Relaxed crystal structures

SrAl2Se4 (Fddd), relaxed in r2SCAN:
{"group": "Fddd", "origin": 2, "cell": {"a": 12.785, "b": 21.522, "c": 21.985}, "sites": [["Sr", "8a", 0.125, 0.125, 0.125], ["Sr", "8b", 0.125, 0.125, 0.625], ["Sr", "16g", 0.125, 0.125, 0.8735], ["Al", "32h", 0.1215, 0.988, -0.0005], ["Al", "32h", 0.5829, 0.9468, 0.0001], ["Se", "32h", 0.001, -0.0003, 0.0828], ["Se", "32h", 0.4991, 0, 0.0832], ["Se", "32h", 0.2358, 0.0771, -0.0009], ["Se", "32h", 0.2439, 0.9052, -0.0009]]}

Al2SbP (P-4m2), relaxed in r2SCAN:
{"group": "P-4m2", "cell": {"a": 4.112, "c": 5.837}, "sites": [["Al", "2g", 0, 0.5, 0.2776], ["Sb", "1a", 0, 0, 0], ["P", "1c", 0.5, 0.5, 0.5]]}
